Relaxed point defects in Ni8Pd3As4 (Fm-3m)

Each is one defect in a periodic cell, named by the atoms that it adds and removes. Nearby atoms may have rearranged, and its site needn't be the most stable one. Unless it was free, the lattice is the bulk crystal's, which may come from another functional.

One interstitial Si atom (As32Ni64Pd24Si), relaxed in r2SCAN with the lattice free:
121
Lattice="-0.0001 -0.1198 -11.4428 11.4891 0 0.0001 -0.0001 -11.4426 -0.1198" pbc="T T T"
Pd 5.75 -9.085 -11.407
As 5.749 -5.761 -11.415
Pd 0.005 -3.515 -11.444
Pd 2.347 -5.694 -11.347
Pd 9.152 -5.694 -11.347
Ni 1.339 -10.258 -10.193
Ni 10.16 -10.258 -10.193
Ni 4.389 -7.092 -10.096
Ni 7.109 -7.092 -10.096
Ni 4.426 -4.429 -10.084
Ni 7.073 -4.429 -10.083
Ni 1.346 -1.458 -10.127
Ni 10.152 -1.458 -10.127
Ni 3.79 -9.605 -9.646
Ni 7.709 -9.605 -9.645
Ni 1.911 -7.748 -9.632
Ni 9.587 -7.748 -9.632
Ni 3.832 -2.003 -9.585
Ni 7.667 -2.003 -9.585
Ni 1.952 -3.868 -9.521
Ni 9.547 -3.867 -9.521
Pd 5.749 -11.537 -9.319
Pd 0.005 -5.79 -9.169
As 0.005 -8.691 -8.691
As 5.749 -8.696 -8.688
As 2.87 -5.823 -8.62
As 8.628 -5.823 -8.62
As 0.005 -2.966 -8.619
As 5.749 -2.963 -8.616
As 2.867 -0.116 -8.624
As 8.631 -0.116 -8.624
Pd 5.749 -5.832 -8.068
Pd 0.005 -0.142 -8.068
Ni 1.92 -9.626 -7.753
Ni 9.579 -9.626 -7.753
Ni 3.817 -7.767 -7.706
Ni 7.682 -7.767 -7.705
Ni 3.831 -3.931 -7.657
Ni 7.667 -3.931 -7.657
Ni 1.955 -2.069 -7.723
Ni 9.544 -2.069 -7.723
Ni 4.389 -10.287 -7.268
Ni 7.11 -10.287 -7.267
Ni 1.357 -7.114 -7.184
Ni 10.142 -7.114 -7.184
Ni 4.432 -1.499 -7.152
Ni 7.066 -1.498 -7.152
Ni 1.346 -4.474 -7.112
Ni 10.153 -4.473 -7.112
Pd 0.005 -9.067 -5.889
Pd 5.749 -8.356 -5.888
Pd 2.343 -0.242 -5.895
Pd 9.156 -0.242 -5.895
As 0.005 -11.439 -5.77
As 2.789 -8.632 -5.833
As 8.71 -8.632 -5.833
As 0.005 -5.802 -5.798
Pd 3.368 -5.816 -5.758
Pd 8.13 -5.816 -5.758
As 2.867 -2.97 -5.769
As 8.632 -2.97 -5.769
Pd 0.005 -2.415 -5.795
As 5.749 -0.153 -5.806
As 5.749 -5.963 -5.672
Pd 5.749 -3.546 -5.749
Ni 4.049 -10.366 -4.698
Ni 7.45 -10.366 -4.698
Ni 1.382 -7.136 -4.481
Ni 10.117 -7.136 -4.481
Ni 1.339 -4.419 -4.468
Ni 10.16 -4.419 -4.468
Ni 4.389 -1.494 -4.498
Ni 7.11 -1.494 -4.498
Ni 1.818 -9.622 -3.953
Ni 9.68 -9.622 -3.952
Ni 3.938 -7.755 -3.895
Ni 7.56 -7.755 -3.894
Si 5.749 -9.446 -3.777
Ni 3.79 -3.872 -3.817
Ni 7.709 -3.872 -3.817
Ni 1.92 -1.979 -3.837
Ni 9.579 -1.98 -3.837
Pd 5.75 -5.634 -3.296
Pd 0.005 -0.116 -3.278
As 0.005 -8.631 -2.963
As 2.785 -5.772 -2.982
As 8.714 -5.772 -2.982
As 0.005 -2.918 -2.902
As 5.749 -2.914 -2.907
As 2.789 -0.059 -2.843
As 8.71 -0.06 -2.843
Pd 5.749 -0.114 -2.567
Pd 0.005 -5.764 -2.516
As 5.749 -7.849 -2.18
Ni 3.938 -9.564 -2.087
Ni 7.561 -9.564 -2.087
Ni 1.87 -7.694 -2.025
Ni 9.628 -7.694 -2.025
Ni 1.911 -3.859 -1.958
Ni 9.588 -3.859 -1.958
Ni 3.816 -1.933 -1.978
Ni 7.682 -1.933 -1.978
Ni 1.382 -10.15 -1.467
Ni 10.117 -10.15 -1.467
Ni 4.388 -4.324 -1.304
Ni 7.111 -4.324 -1.304
Ni 1.357 -1.41 -1.325
Ni 10.142 -1.41 -1.325
Ni 4.037 -6.878 -1.206
Ni 7.461 -6.878 -1.205
As 5.749 -11.342 -0.293
Pd 3.368 -11.427 -0.147
Pd 8.13 -11.427 -0.147
As 2.784 -8.653 -0.103
As 8.715 -8.653 -0.103
Pd 0.005 -8.185 -0.094
As 0.005 -5.807 -0.138
As 2.87 -2.847 -0.034
As 8.629 -2.847 -0.034
Pd 5.749 -2.295 -0.044
As 0.005 -0.025 -0.013
